Relaxed structures: Pnnm PtGe2(010) on P21/c Pd7Se2(001)

7 cells of PtGe2(010) on 4 of Pd7Se2(001), with [100] along [100]; the film is strained by +4.3% and −3.3% in the plane and +0.2% along its normal. The learned potential PET-MAD placed the film on the substrate, for up to three pairs of terminations. DFT then relaxed up to 6 Å on each side of the interface, with the rest of the substrate held and the rest of the film rigid, and the same atoms of each slab alone.

The interface (56 Ge, 84 Pd, 28 Pt and 24 Se atoms), relaxed in r2SCAN+rVV10:
192
Lattice="0 5.5676 0 -21.4566 0 0 0 0 40.32" pbc="T T F"
Se -17.114 0.734 7.45
Se -11.75 0.734 7.45
Se -6.386 0.734 7.45
Se -1.021 0.734 7.45
Pd -21.417 2.848 8.167
Pd -16.052 2.848 8.167
Pd -10.688 2.848 8.167
Pd -5.324 2.848 8.167
Pd -18.732 2.048 8.646
Pd -13.367 2.048 8.646
Pd -8.003 2.048 8.646
Pd -2.639 2.048 8.646
Pd -20.631 0.006 8.827
Pd -15.267 0.006 8.827
Pd -9.903 0.006 8.827
Pd -4.539 0.006 8.827
Pd -17.903 4.781 9.312
Pd -12.539 4.781 9.312
Pd -7.175 4.781 9.312
Pd -1.811 4.781 9.312
Se -19.933 3.588 10.137
Se -14.569 3.588 10.137
Se -9.205 3.588 10.137
Se -3.841 3.588 10.137
Pd -16.639 1.934 10.6
Pd -11.275 1.934 10.6
Pd -5.91 1.934 10.6
Pd -0.546 1.934 10.6
Pd -19.32 0.941 11.096
Pd -13.956 0.941 11.096
Pd -8.592 0.941 11.096
Pd -3.227 0.941 11.096
Pd -16.159 4.821 11.602
Pd -10.795 4.821 11.602
Pd -5.431 4.821 11.602
Pd -0.067 4.821 11.602
Pd -18.491 3.422 12.197
Pd -13.127 3.422 12.197
Pd -7.763 3.422 12.197
Pd -2.398 3.422 12.197
Se -17.551 0.992 12.786
Se -12.187 0.992 12.786
Se -6.823 0.992 12.786
Se -1.459 0.992 12.786
Pd -20.925 2.441 13.046
Pd -15.561 2.441 13.046
Pd -10.197 2.441 13.046
Pd -4.833 2.441 13.046
Pd -19.617 5.489 13.598
Pd -14.253 5.489 13.598
Pd -8.889 5.489 13.598
Pd -3.524 5.489 13.598
Pd -16.935 4.734 14.399
Pd -11.57 4.734 14.399
Pd -6.206 4.734 14.399
Pd -0.842 4.734 14.399
Pd -18.243 2.215 14.951
Pd -12.879 2.215 14.951
Pd -7.515 2.215 14.951
Pd -2.151 2.215 14.951
Se -20.233 3.664 15.211
Se -14.869 3.664 15.211
Se -9.505 3.664 15.211
Se -4.141 3.664 15.211
Pd -10.214 1.286 15.618
Pd -4.961 1.32 15.605
Pd -21.023 1.248 15.701
Pd -15.693 1.25 15.739
Pd -2.685 5.347 16.343
Pd -13.47 5.197 16.379
Pd -8.017 5.175 16.383
Pd -18.726 5.278 16.438
Pd -0.507 3.645 16.994
Pd -11.15 3.693 16.986
Pd -16.538 3.586 17.09
Pd -5.774 3.693 17.175
Se -11.963 1.252 17.294
Se -6.707 1.342 17.399
Se -1.147 1.286 17.593
Pd -19.293 2.644 17.622
Pd -3.163 2.705 17.595
Se -17.229 1.22 17.701
Pd -13.957 2.626 17.757
Pd -8.592 2.833 17.918
Pd -4.64 0.367 18.228
Pd -9.855 0.299 18.254
Pd -20.65 5.553 18.367
Pd -15.211 0.051 18.505
Pd -12.462 5.05 19.037
Pd -2.079 5.07 19.05
Pd -17.811 4.766 19.282
Pd -11.288 2.424 19.422
Pd -7.279 5.256 19.366
Se -4.184 3.939 19.543
Pd -6.23 2.372 19.808
Se -19.939 3.698 19.813
Se -14.324 3.751 19.911
Se -9.427 4.124 19.861
Pd -16.443 2.162 20.107
Pd -19.147 1.409 20.193
Pd -0.551 1.787 20.194
Pd -3.328 1.732 20.253
Pd -13.628 1.444 20.483
Pd -8.822 1.818 20.605
Pd -0.47 4.545 21.047
Pd -15.946 4.863 21.333
Pd -11.405 4.328 21.42
Pd -5.667 4.482 21.531
Ge -11.281 1.147 21.553
Ge -5.239 1.295 21.826
Ge -7.731 0.228 21.991
Ge -2.063 0.696 22.034
Ge -17.672 0.844 21.996
Ge -20.644 0.796 22.1
Ge -14.611 0.974 22.643
Pt -7.108 2.473 22.953
Pt -19.222 2.61 23.018
Pt -3.487 2.568 22.986
Pt -0.632 2.619 23.02
Pt -16.389 2.671 23.042
Pt -12.798 2.572 23.054
Pt -9.936 2.594 23.081
Ge -17.758 4.568 23.74
Ge -14.551 4.222 23.76
Ge -20.638 4.499 23.776
Ge -2.179 4.476 23.794
Ge -5.297 4.082 23.883
Ge -11.402 4.424 23.865
Ge -8.433 4.378 23.867
Ge -6.85 1.655 25.249
Ge -16.123 1.712 25.299
Ge -12.994 1.689 25.338
Ge -9.908 1.695 25.323
Ge -3.783 1.674 25.273
Ge -0.732 1.732 25.304
Ge -19.152 1.753 25.322
Pt -14.577 5.419 26.039
Pt -5.316 5.388 26.032
Pt -11.449 5.446 26.081
Pt -8.385 5.421 26.089
Pt -2.227 5.441 26.073
Pt -20.654 5.465 26.067
Pt -17.647 5.465 26.06
Ge -19.139 3.639 26.895
Ge -16.101 3.619 26.867
Ge -13.011 3.632 26.877
Ge -9.929 3.604 26.891
Ge -6.862 3.572 26.857
Ge -3.765 3.597 26.864
Ge -0.719 3.617 26.889
Ge -20.657 0.851 28.355
Ge -17.592 0.851 28.355
Ge -14.527 0.851 28.355
Ge -11.462 0.851 28.355
Ge -8.396 0.851 28.355
Ge -5.331 0.851 28.355
Ge -2.266 0.851 28.355
Pt -19.127 2.654 29.18
Pt -16.061 2.654 29.18
Pt -12.996 2.654 29.18
Pt -9.931 2.654 29.18
Pt -6.866 2.654 29.18
Pt -3.8 2.654 29.18
Pt -0.735 2.654 29.18
Ge -20.657 4.497 29.936
Ge -17.592 4.497 29.936
Ge -14.527 4.497 29.936
Ge -11.461 4.497 29.936
Ge -8.396 4.497 29.936
Ge -5.331 4.497 29.936
Ge -2.266 4.497 29.936
Ge -19.123 1.604 31.453
Ge -16.058 1.604 31.453
Ge -12.992 1.604 31.453
Ge -9.927 1.604 31.453
Ge -6.862 1.604 31.453
Ge -3.797 1.604 31.453
Ge -0.731 1.604 31.453
Pt -20.658 5.376 32.223
Pt -17.592 5.376 32.223
Pt -14.527 5.376 32.223
Pt -11.462 5.376 32.223
Pt -8.397 5.376 32.223
Pt -5.332 5.376 32.223
Pt -2.266 5.376 32.223
Ge -19.124 3.587 32.892
Ge -16.059 3.587 32.892
Ge -12.994 3.587 32.892
Ge -9.929 3.587 32.892
Ge -6.864 3.587 32.892
Ge -3.798 3.587 32.892
Ge -0.733 3.587 32.892

The strained slab of Pnnm PtGe2(010) alone (56 Ge and 28 Pt atoms), relaxed in r2SCAN+rVV10:
84
Lattice="0 5.5676 0 -21.4566 0 0 0 0 24" pbc="T T F"
Ge -17.837 0.758 6.614
Ge -2.048 0.758 6.614
Ge -20.672 0.717 6.73
Ge -11.324 0.74 6.678
Ge -8.562 0.74 6.678
Ge -14.6 0.921 7.487
Ge -5.287 0.921 7.486
Pt -16.468 2.532 7.699
Pt -12.724 2.526 7.684
Pt -7.162 2.526 7.683
Pt -3.418 2.532 7.699
Pt -19.27 2.564 7.65
Pt -9.943 2.569 7.681
Pt -0.616 2.565 7.651
Ge -14.585 4.105 8.325
Ge -5.302 4.105 8.325
Ge -17.772 4.509 8.331
Ge -2.115 4.509 8.331
Ge -20.672 4.484 8.371
Ge -11.404 4.487 8.352
Ge -8.482 4.487 8.352
Ge -19.156 1.707 9.918
Ge -9.944 1.702 9.934
Ge -0.732 1.707 9.919
Ge -16.144 1.674 9.969
Ge -12.984 1.674 9.964
Ge -6.904 1.674 9.963
Ge -3.744 1.674 9.969
Pt -14.556 5.406 10.571
Pt -5.333 5.406 10.571
Pt -20.672 5.437 10.67
Pt -17.681 5.413 10.672
Pt -11.446 5.416 10.673
Pt -8.443 5.416 10.673
Pt -2.207 5.414 10.672
Ge -19.164 3.601 11.492
Ge -16.096 3.632 11.474
Ge -13.015 3.63 11.474
Ge -9.945 3.602 11.494
Ge -6.874 3.63 11.474
Ge -3.794 3.632 11.474
Ge -0.726 3.601 11.492
Ge -20.674 0.837 12.953
Ge -17.609 0.837 12.953
Ge -14.544 0.837 12.953
Ge -11.479 0.837 12.953
Ge -8.413 0.837 12.953
Ge -5.348 0.837 12.953
Ge -2.283 0.837 12.953
Pt -19.143 2.64 13.779
Pt -16.078 2.64 13.779
Pt -13.013 2.64 13.779
Pt -9.948 2.64 13.779
Pt -6.882 2.64 13.779
Pt -3.817 2.64 13.779
Pt -0.752 2.64 13.779
Ge -20.674 4.483 14.534
Ge -17.608 4.483 14.534
Ge -14.543 4.483 14.534
Ge -11.478 4.483 14.534
Ge -8.413 4.483 14.534
Ge -5.348 4.483 14.534
Ge -2.282 4.483 14.534
Ge -19.14 1.59 16.052
Ge -16.074 1.59 16.052
Ge -13.009 1.59 16.052
Ge -9.944 1.59 16.052
Ge -6.879 1.59 16.052
Ge -3.813 1.59 16.052
Ge -0.748 1.59 16.052
Pt -20.674 5.362 16.821
Pt -17.609 5.362 16.821
Pt -14.544 5.362 16.821
Pt -11.479 5.362 16.821
Pt -8.414 5.362 16.821
Pt -5.348 5.362 16.821
Pt -2.283 5.362 16.821
Ge -19.141 3.574 17.49
Ge -16.076 3.574 17.49
Ge -13.011 3.574 17.49
Ge -9.946 3.574 17.49
Ge -6.88 3.574 17.49
Ge -3.815 3.574 17.49
Ge -0.75 3.574 17.49

The interface (56 Ge, 84 Pd, 28 Pt and 24 Se atoms), relaxed in r2SCAN+rVV10:
192
Lattice="0 5.5676 0 -21.4566 0 0 0 0 38.4" pbc="T T F"
Se -17.019 0.881 6.627
Se -11.654 0.881 6.627
Se -6.29 0.881 6.627
Se -0.926 0.881 6.627
Pd -18.575 4.628 6.849
Pd -13.211 4.628 6.849
Pd -7.847 4.628 6.849
Pd -2.483 4.628 6.849
Pd -16.205 3.014 7.58
Pd -10.841 3.014 7.58
Pd -5.477 3.014 7.58
Pd -0.112 3.014 7.58
Pd -18.812 1.944 7.933
Pd -13.448 1.944 7.933
Pd -8.084 1.944 7.933
Pd -2.72 1.944 7.933
Pd -20.862 0.015 8.314
Pd -15.498 0.015 8.314
Pd -10.134 0.015 8.314
Pd -4.77 0.015 8.314
Pd -17.994 4.618 9.358
Pd -12.63 4.618 9.358
Pd -7.266 4.618 9.358
Pd -1.901 4.618 9.358
Se -20.063 3.397 9.566
Se -14.699 3.397 9.566
Se -9.335 3.397 9.566
Se -3.971 3.397 9.566
Pd -16.755 1.877 10.022
Pd -11.39 1.877 10.022
Pd -6.026 1.877 10.022
Pd -0.662 1.877 10.022
Pd -19.413 1.083 10.55
Pd -14.049 1.083 10.55
Pd -8.685 1.083 10.55
Pd -3.321 1.083 10.55
Pd -21.392 4.825 11.143
Pd -16.027 4.825 11.143
Pd -10.663 4.825 11.143
Pd -5.299 4.825 11.143
Pd -18.342 3.37 11.83
Pd -12.977 3.37 11.83
Pd -7.613 3.37 11.83
Pd -2.249 3.37 11.83
Se -17.551 0.992 12.28
Se -12.187 0.992 12.28
Se -6.823 0.992 12.28
Se -1.459 0.992 12.28
Pd -20.925 2.441 12.539
Pd -15.561 2.441 12.539
Pd -10.197 2.441 12.539
Pd -4.833 2.441 12.539
Pd -19.617 5.489 13.091
Pd -14.253 5.489 13.091
Pd -8.889 5.489 13.091
Pd -3.524 5.489 13.091
Pd -16.935 4.734 13.892
Pd -11.57 4.734 13.892
Pd -6.206 4.734 13.892
Pd -0.842 4.734 13.892
Pd -18.243 2.215 14.444
Pd -12.879 2.215 14.444
Pd -7.515 2.215 14.444
Pd -2.151 2.215 14.444
Se -20.188 3.648 14.561
Se -14.878 3.623 14.62
Se -9.512 3.643 14.631
Se -4.181 3.63 14.653
Pd -20.991 1.333 15.154
Pd -10.272 1.283 15.165
Pd -4.932 1.278 15.165
Pd -15.638 1.268 15.253
Pd -8.048 5.148 15.886
Pd -13.459 5.159 15.888
Pd -2.784 5.193 15.857
Pd -18.928 5.195 15.954
Pd -16.644 3.681 16.394
Pd -0.401 3.772 16.376
Pd -11.123 3.703 16.553
Pd -5.653 3.639 16.758
Se -12.003 1.193 16.936
Se -6.573 1.154 16.947
Se -1.071 0.928 16.963
Se -17.346 1.075 17.042
Pd -2.957 2.457 17.079
Pd -8.452 2.647 17.203
Pd -19.229 2.614 17.347
Pd -13.869 2.72 17.303
Pd -9.843 0.407 17.884
Pd -4.497 0.291 18.077
Pd -14.964 0.351 18.146
Pd -20.349 0.314 18.379
Se -15.707 3.65 18.639
Pd -2.042 4.78 18.584
Se -21.072 3.583 18.667
Se -9.955 3.696 18.808
Pd -7.457 4.882 18.796
Se -4.236 3.33 18.946
Pd -17.9 4.897 18.888
Pd -12.423 4.928 18.912
Pd -6.516 2.09 19.509
Pd -11.976 2.156 19.459
Pd -17.596 2.146 19.667
Pd -1.494 2.166 19.715
Pd -9.184 1.774 20.247
Pd -14.664 2.138 20.248
Ge -5.606 5.357 20.326
Pd -20.276 2.117 20.45
Ge -14.312 5.394 20.53
Pd -3.928 1.405 20.739
Ge -1.893 0.044 20.864
Ge -20.339 5.343 20.901
Ge -11.313 0.237 20.978
Ge -17.183 0.202 21.104
Ge -8.329 5.309 21.139
Pt -18.605 3.904 21.822
Pt -12.901 3.861 21.805
Pt -6.583 3.729 21.875
Pt -3.685 4.057 21.899
Pt -10.109 3.838 21.968
Pt -0.669 3.848 21.958
Pt -15.749 3.903 22.013
Ge -8.335 2.145 22.646
Ge -14.307 1.999 22.712
Ge -11.481 1.955 22.733
Ge -2.213 2.121 22.687
Ge -17.279 2.06 22.751
Ge -5.134 2.055 22.78
Ge -20.39 2.289 22.833
Ge -12.845 4.717 24.146
Ge -6.719 4.747 24.142
Ge -18.932 4.788 24.128
Ge -9.818 4.739 24.215
Ge -3.655 4.77 24.217
Ge -0.556 4.789 24.209
Ge -15.888 4.748 24.287
Pt -8.273 1.008 24.912
Pt -20.466 1.048 24.952
Pt -17.417 1.03 24.996
Pt -14.327 0.99 24.965
Pt -11.34 1.002 24.994
Pt -5.199 1.012 24.976
Pt -2.128 1.033 24.951
Ge -15.869 2.815 25.807
Ge -9.786 2.825 25.775
Ge -6.743 2.85 25.761
Ge -3.661 2.843 25.776
Ge -18.943 2.887 25.757
Ge -12.839 2.856 25.781
Ge -0.581 2.855 25.774
Ge -20.502 0.037 27.254
Ge -17.437 0.037 27.254
Ge -14.371 0.037 27.254
Ge -11.306 0.037 27.254
Ge -8.241 0.037 27.254
Ge -5.176 0.037 27.254
Ge -2.111 0.037 27.254
Pt -18.971 3.802 28.08
Pt -15.906 3.802 28.08
Pt -12.841 3.802 28.08
Pt -9.776 3.802 28.08
Pt -6.71 3.802 28.08
Pt -3.645 3.802 28.08
Pt -0.58 3.802 28.08
Ge -20.502 1.959 28.835
Ge -17.436 1.959 28.835
Ge -14.371 1.959 28.835
Ge -11.306 1.959 28.835
Ge -8.241 1.959 28.835
Ge -5.176 1.959 28.835
Ge -2.11 1.959 28.835
Ge -18.968 4.853 30.353
Ge -15.902 4.853 30.353
Ge -12.837 4.853 30.353
Ge -9.772 4.853 30.353
Ge -6.707 4.853 30.353
Ge -3.641 4.853 30.353
Ge -0.576 4.853 30.353
Pt -20.502 1.08 31.122
Pt -17.437 1.08 31.122
Pt -14.372 1.08 31.122
Pt -11.307 1.08 31.122
Pt -8.241 1.08 31.122
Pt -5.176 1.08 31.122
Pt -2.111 1.08 31.122
Ge -18.969 2.869 31.791
Ge -15.904 2.869 31.791
Ge -12.839 2.869 31.791
Ge -9.773 2.869 31.791
Ge -6.708 2.869 31.791
Ge -3.643 2.869 31.791
Ge -0.578 2.869 31.791
